Relaxed structures: Li3SrAlTe4

Biaxial strain was applied to Li3SrAlTe4 in the (001) plane. Positive strain is tensile. Indices refer to the conventional cell of the ordered crystal (P-43m). The atoms and the rest of the lattice relaxed, so that the only stress is the imposed one.

Li3SrAlTe4 (P-43m), -2% biaxial strain in the (001) plane, relaxed in PBE (GPAW):
{"group": "P-42m", "cell": {"a": 6.46, "c": 6.721}, "sites": [["Al", "1b", 0.5, 0.5, 0.5], ["Li", "1c", 0, 0, 0.5], ["Li", "2e", 0, 0.5, 0], ["Sr", "1a", 0, 0, 0], ["Te", "4n", 0.2672, 0.2672, 0.732]]}

Li3SrAlTe4 (P-43m), -2% biaxial strain in the (001) plane, relaxed in LDA (SIESTA):
{"group": "P-42m", "cell": {"a": 6.331, "c": 6.596}, "sites": [["Al", "1b", 0.5, 0.5, 0.5], ["Li", "1c", 0, 0, 0.5], ["Li", "2e", 0, 0.5, 0], ["Sr", "1a", 0, 0, 0], ["Te", "4n", 0.2661, 0.2661, 0.7326]]}

Li3SrAlTe4 (P-43m), -1% biaxial strain in the (001) plane, relaxed in PBE (GPAW):
{"group": "P-42m", "cell": {"a": 6.526, "c": 6.656}, "sites": [["Al", "1b", 0.5, 0.5, 0.5], ["Li", "1c", 0, 0, 0.5], ["Li", "2e", 0, 0.5, 0], ["Sr", "1a", 0, 0, 0], ["Te", "4n", 0.2674, 0.2674, 0.7322]]}

Li3SrAlTe4 (P-43m), -1% biaxial strain in the (001) plane, relaxed in LDA (SIESTA):
{"group": "P-42m", "cell": {"a": 6.396, "c": 6.528}, "sites": [["Al", "1b", 0.5, 0.5, 0.5], ["Li", "1c", 0, 0, 0.5], ["Li", "2e", 0, 0.5, 0], ["Sr", "1a", 0, 0, 0], ["Te", "4n", 0.2664, 0.2664, 0.733]]}

Li3SrAlTe4 (P-43m), +1% biaxial strain in the (001) plane, relaxed in PBE (GPAW):
{"group": "P-42m", "cell": {"a": 6.657, "c": 6.528}, "sites": [["Al", "1b", 0.5, 0.5, 0.5], ["Li", "1c", 0, 0, 0.5], ["Li", "2e", 0, 0.5, 0], ["Sr", "1a", 0, 0, 0], ["Te", "4n", 0.2677, 0.2677, 0.7326]]}

Li3SrAlTe4 (P-43m), +1% biaxial strain in the (001) plane, relaxed in LDA (SIESTA):
{"group": "P-42m", "cell": {"a": 6.525, "c": 6.392}, "sites": [["Al", "1b", 0.5, 0.5, 0.5], ["Li", "1c", 0, 0, 0.5], ["Li", "2e", 0, 0.5, 0], ["Sr", "1a", 0, 0, 0], ["Te", "4n", 0.2669, 0.2669, 0.7337]]}

Li3SrAlTe4 (P-43m), +2% biaxial strain in the (001) plane, relaxed in PBE (GPAW):
{"group": "P-42m", "cell": {"a": 6.723, "c": 6.465}, "sites": [["Al", "1b", 0.5, 0.5, 0.5], ["Li", "1c", 0, 0, 0.5], ["Li", "2e", 0, 0.5, 0], ["Sr", "1a", 0, 0, 0], ["Te", "4n", 0.2678, 0.2678, 0.7328]]}

Li3SrAlTe4 (P-43m), +2% biaxial strain in the (001) plane, relaxed in LDA (SIESTA):
{"group": "P-42m", "cell": {"a": 6.59, "c": 6.324}, "sites": [["Al", "1b", 0.5, 0.5, 0.5], ["Li", "1c", 0, 0, 0.5], ["Li", "2e", 0, 0.5, 0], ["Sr", "1a", 0, 0, 0], ["Te", "4n", 0.2671, 0.2671, 0.7341]]}

Li3SrAlTe4 (P-43m), +2% biaxial strain in the (001) plane, other dimensions held, relaxed in PBE (GPAW):
{"group": "P-42m", "cell": {"a": 6.723, "c": 6.592}, "sites": [["Al", "1b", 0.5, 0.5, 0.5], ["Li", "1c", 0, 0, 0.5], ["Li", "2e", 0, 0.5, 0], ["Sr", "1a", 0, 0, 0], ["Te", "4n", 0.2678, 0.2678, 0.7326]]}

Li3SrAlTe4 (P-43m), +2% biaxial strain in the (001) plane, other dimensions held, relaxed in LDA (SIESTA):
{"group": "P-42m", "cell": {"a": 6.59, "c": 6.46}, "sites": [["Al", "1b", 0.5, 0.5, 0.5], ["Li", "1c", 0, 0, 0.5], ["Li", "2e", 0, 0.5, 0], ["Sr", "1a", 0, 0, 0], ["Te", "4n", 0.2669, 0.2669, 0.7336]]}
